Relaxed structures: P-3m1 La2O3(01-11) on Pcca BiGaO3(001)

3 cells of La2O3(01-11) on 3 of BiGaO3(001), with [1-213] along [1-10]; the film is strained by +3.3% and −1.4% in the plane and −0.3% along its normal. The learned potential PET-MAD placed the film on the substrate, for up to three pairs of terminations. DFT then relaxed up to 6 Å on each side of the interface, with the rest of the substrate held and the rest of the film rigid, and the same atoms of each slab alone.

The interface (24 Bi, 24 Ga, 42 La and 135 O atoms), relaxed in r2SCAN+rVV10:
225
Lattice="5.1431 5.4134 0 -10.2863 5.4134 0 0 0 53.76" pbc="T T F"
O -1.746 3.028 6.814
O -6.889 8.441 6.814
O -1.746 8.442 6.814
Bi -5.417 4.145 7.825
Bi -0.274 4.145 7.825
Bi -5.417 9.559 7.825
Ga -2.434 2.04 8.155
Ga -7.577 7.453 8.155
Ga -2.434 7.453 8.155
O 0.916 2.176 8.472
O -4.228 7.589 8.472
O 0.916 7.589 8.472
O -6.655 5.956 8.744
O -1.512 5.956 8.744
O 3.631 5.956 8.744
O -1.524 3.261 9.44
O -6.667 8.675 9.44
O -1.524 8.675 9.44
O -4.262 4.848 9.935
O 0.881 4.848 9.935
O -4.262 10.261 9.935
Bi -0.081 1.34 10.242
Bi -5.224 6.753 10.242
Bi -0.081 6.754 10.242
Ga -7.834 4.161 10.585
Ga -2.691 4.161 10.585
Ga 2.452 4.161 10.585
O -3.263 2.678 11.599
O 1.88 2.678 11.599
O -3.263 8.092 11.599
O -6.973 5.403 11.658
O -1.83 5.403 11.658
O 3.313 5.403 11.658
Ga -2.572 1.353 12.711
Ga -7.715 6.767 12.711
Ga -2.572 6.767 12.711
Bi -5.143 4.06 12.976
Bi 0 4.06 12.976
Bi -5.143 9.473 12.976
O -1.187 2.194 13.598
O -9.099 5.926 13.598
O -3.956 5.926 13.598
O 1.187 5.926 13.598
O -6.33 7.608 13.598
O -1.187 7.608 13.598
O -3.956 3.219 14.605
O 1.187 3.219 14.605
O -6.33 4.901 14.605
O -1.187 4.901 14.605
O 3.956 4.901 14.605
O -3.956 8.632 14.605
Bi 0 1.353 15.226
Bi -5.143 6.767 15.226
Bi 0 6.767 15.226
Ga -7.715 4.06 15.492
Ga -2.572 4.06 15.492
Ga 2.572 4.06 15.492
O -1.854 2.707 16.571
O -8.432 5.413 16.571
O -3.289 5.413 16.571
O 1.854 5.413 16.571
O -6.997 8.12 16.571
O -1.854 8.12 16.571
Ga -2.572 1.353 17.65
Ga -7.715 6.767 17.65
Ga -2.572 6.767 17.65
Bi -5.143 4.06 17.915
Bi 0 4.06 17.915
Bi -5.143 9.473 17.915
O -3.956 2.194 18.537
O 1.187 2.194 18.537
O -6.33 5.926 18.537
O -1.187 5.926 18.537
O 3.956 5.926 18.537
O -3.956 7.608 18.537
O -1.187 3.219 19.544
O -9.099 4.901 19.544
O -3.956 4.901 19.544
O 1.187 4.901 19.544
O -6.33 8.632 19.544
O -1.187 8.632 19.544
Bi 0 1.353 20.165
Bi -5.143 6.767 20.165
Bi 0 6.767 20.165
Ga -7.715 4.06 20.43
Ga -2.572 4.06 20.43
Ga 2.572 4.06 20.43
O 1.791 2.669 21.445
O -3.318 8.099 21.425
O -3.301 2.694 21.499
O -1.856 5.365 21.532
O 3.189 5.335 21.642
O -7.034 5.376 21.568
Ga -2.514 6.842 22.509
Ga -7.604 6.871 22.526
Ga -2.464 1.472 22.604
Bi 0.071 4.046 22.829
Bi -5.009 4.08 22.884
Bi -5.201 9.592 22.968
O -6.079 7.67 23.13
O -0.874 2.169 23.183
O -0.931 7.476 23.218
O -3.872 5.968 23.401
O -8.615 6.033 23.849
O 1.524 6.024 23.801
O 1.508 3.312 24.349
O -3.647 8.629 24.277
O -3.672 3.284 24.466
O -0.852 4.84 24.639
O -6.058 4.777 24.675
O 4.148 4.782 24.805
Ga -7.852 4.645 24.951
Ga 2.358 4.805 25.079
Bi -4.819 6.846 25.085
Bi -0.011 6.889 25.154
Bi 0.532 1.636 25.446
Ga -2.492 4.364 25.392
O -2.955 6.117 25.884
O -8.608 5.348 26.448
O 1.552 5.725 26.463
O 1.632 2.602 27.089
O -2.041 3.707 27.083
O -5.379 5.747 27.649
La 0.22 4.183 28.04
La -6.603 7.612 28.215
La -3.148 5.843 28.259
La -2.892 1.823 28.5
La -9.808 5.395 28.646
O -0.568 6.635 28.572
La -6.37 3.82 28.7
O 3.291 4.82 28.728
O -3.801 8.401 28.7
O -0.664 2.105 29.101
O -4.042 3.774 29.269
O -7.615 5.756 29.343
O 0.58 4.4 30.311
O -6.293 7.94 30.487
O -2.847 6.142 30.563
La 2.849 4.525 31.096
La -0.562 6.325 31.073
La -4.035 8.091 31.118
O -6.469 3.53 31.193
O -3.016 1.66 31.269
O -9.952 5.307 31.286
La -0.427 2.464 31.504
La -3.831 4.237 31.617
La -7.307 6.083 31.654
O 1.776 2.591 32.292
O -1.563 4.35 32.287
O -5.054 6.142 32.325
O 3.128 4.953 33.402
O -0.3 6.758 33.402
O -3.729 8.562 33.402
La 1.966 6.884 34.065
La -1.463 8.688 34.065
La -4.892 10.493 34.065
O -0.533 2.261 34.33
O -3.962 4.066 34.33
O -7.391 5.87 34.33
La 2.113 3.053 34.59
La -1.316 4.858 34.59
La -4.745 6.662 34.59
O 0.948 4.98 35.257
O -2.481 6.784 35.257
O -5.91 8.589 35.257
O -2.912 1.947 36.359
O -6.341 3.751 36.359
O -9.77 5.556 36.359
La -0.646 2.073 37.022
La -4.075 3.877 37.022
La -7.504 5.682 37.022
O 1.998 2.864 37.287
O -1.431 4.668 37.287
O -4.86 6.472 37.287
La 1.215 5.46 37.547
La -2.214 7.264 37.547
La -5.642 9.069 37.547
O 3.479 5.582 38.214
O 0.05 7.387 38.214
O -3.379 9.191 38.214
O -0.381 2.549 39.316
O -3.81 4.353 39.316
O -7.239 6.158 39.316
La 1.885 2.675 39.979
La -1.544 4.479 39.979
La -4.973 6.284 39.979
O 1.1 5.27 40.244
O -2.328 7.075 40.244
O -5.757 8.879 40.244
La 3.746 6.062 40.504
La 0.318 7.867 40.504
La -3.111 9.671 40.504
O -2.562 2.575 41.171
O -5.991 4.38 41.171
O -9.419 6.184 41.171
O 2.147 3.115 42.26
O -1.282 4.919 42.26
O -4.711 6.724 42.26
La 0.966 5.034 42.898
La -2.463 6.839 42.898
La -5.891 8.643 42.898
O 3.609 5.803 43.276
O 0.18 7.608 43.276
O -3.248 9.412 43.276
La 1.127 1.201 43.49
La -2.302 3.006 43.49
La -5.731 4.81 43.49
O -0.033 3.156 44.124
O -3.462 4.961 44.124
O -6.891 6.765 44.124
O 1.221 5.416 45.175
O -2.208 7.22 45.175
O -5.637 9.025 45.175
La 3.475 5.548 45.801
La 0.046 7.353 45.801
La -3.382 9.157 45.801
O -2.564 2.588 45.921
O -5.993 4.392 45.921
O -9.422 6.197 45.921
La 0.257 3.586 46.388
La -3.172 5.391 46.388
La -6.601 7.195 46.388
O 2.485 3.665 46.965
O -0.943 5.47 46.965
O -4.372 7.274 46.965

The strained slab of P-3m1 La2O3(01-11) alone (42 La and 63 O atoms), relaxed in r2SCAN+rVV10:
105
Lattice="5.1431 5.4134 0 -10.2863 5.4134 0 0 0 33.6" pbc="T T F"
O 1.467 2.023 7.081
O -1.963 3.827 7.08
O -5.39 5.635 7.08
La 0.256 3.902 7.691
La -3.171 5.706 7.691
La -6.601 7.513 7.691
O 3.101 4.886 8.138
O -0.33 6.69 8.137
O -3.752 8.5 8.138
La -2.959 1.933 8.243
La -6.388 3.74 8.24
La -9.815 5.543 8.243
O -0.704 2.06 8.885
O -4.132 3.864 8.884
O -7.559 5.671 8.885
O 0.572 4.345 9.95
O -2.857 6.149 9.949
O -6.284 7.956 9.95
La 2.84 4.494 10.588
La -0.589 6.299 10.588
La -4.016 8.103 10.588
O -3.081 1.696 10.798
O -6.511 3.5 10.801
O -9.936 5.306 10.8
La -0.436 2.46 11.169
La -3.866 4.264 11.169
La -7.294 6.069 11.169
O 1.811 2.57 11.828
O -1.618 4.374 11.828
O -5.046 6.178 11.828
O 3.104 4.934 12.919
O -0.325 6.738 12.919
O -3.753 8.543 12.919
La 1.941 6.864 13.583
La -1.488 8.669 13.583
La -4.916 10.473 13.583
O -0.558 2.241 13.847
O -3.987 4.046 13.847
O -7.415 5.85 13.847
La 2.088 3.033 14.107
La -1.34 4.838 14.107
La -4.769 6.642 14.107
O 0.923 4.96 14.774
O -2.506 6.765 14.774
O -5.934 8.569 14.774
O -2.937 1.927 15.876
O -6.365 3.731 15.876
O -9.794 5.536 15.876
La -0.671 2.053 16.54
La -4.1 3.857 16.54
La -7.528 5.662 16.54
O 1.973 2.844 16.804
O -1.455 4.648 16.804
O -4.884 6.453 16.804
La 1.191 5.44 17.064
La -2.238 7.245 17.064
La -5.667 9.049 17.064
O 3.454 5.562 17.731
O 0.025 7.367 17.731
O -3.403 9.171 17.731
O -0.406 2.529 18.833
O -3.834 4.334 18.833
O -7.263 6.138 18.833
La 1.86 2.655 19.496
La -1.568 4.46 19.496
La -4.997 6.264 19.496
O 1.076 5.25 19.761
O -2.353 7.055 19.761
O -5.782 8.859 19.761
La 3.722 6.042 20.021
La 0.293 7.847 20.021
La -3.136 9.651 20.021
O -2.586 2.556 20.688
O -6.015 4.36 20.688
O -9.444 6.165 20.688
O 2.122 3.095 21.778
O -1.306 4.899 21.778
O -4.735 6.704 21.778
La 0.942 5.014 22.415
La -2.487 6.819 22.415
La -5.916 8.623 22.415
O 3.584 5.784 22.793
O 0.156 7.588 22.793
O -3.273 9.393 22.793
La 1.103 1.181 23.007
La -2.326 2.986 23.007
La -5.755 4.79 23.007
O -0.058 3.137 23.642
O -3.486 4.941 23.642
O -6.915 6.746 23.642
O 1.196 5.396 24.693
O -2.232 7.2 24.693
O -5.661 9.005 24.693
La 3.451 5.529 25.318
La 0.022 7.333 25.318
La -3.407 9.137 25.318
O -2.589 2.568 25.438
O -6.018 4.372 25.438
O -9.446 6.177 25.438
La 0.232 3.566 25.905
La -3.196 5.371 25.905
La -6.625 7.175 25.905
O 2.461 3.646 26.482
O -0.968 5.45 26.482
O -4.397 7.254 26.482
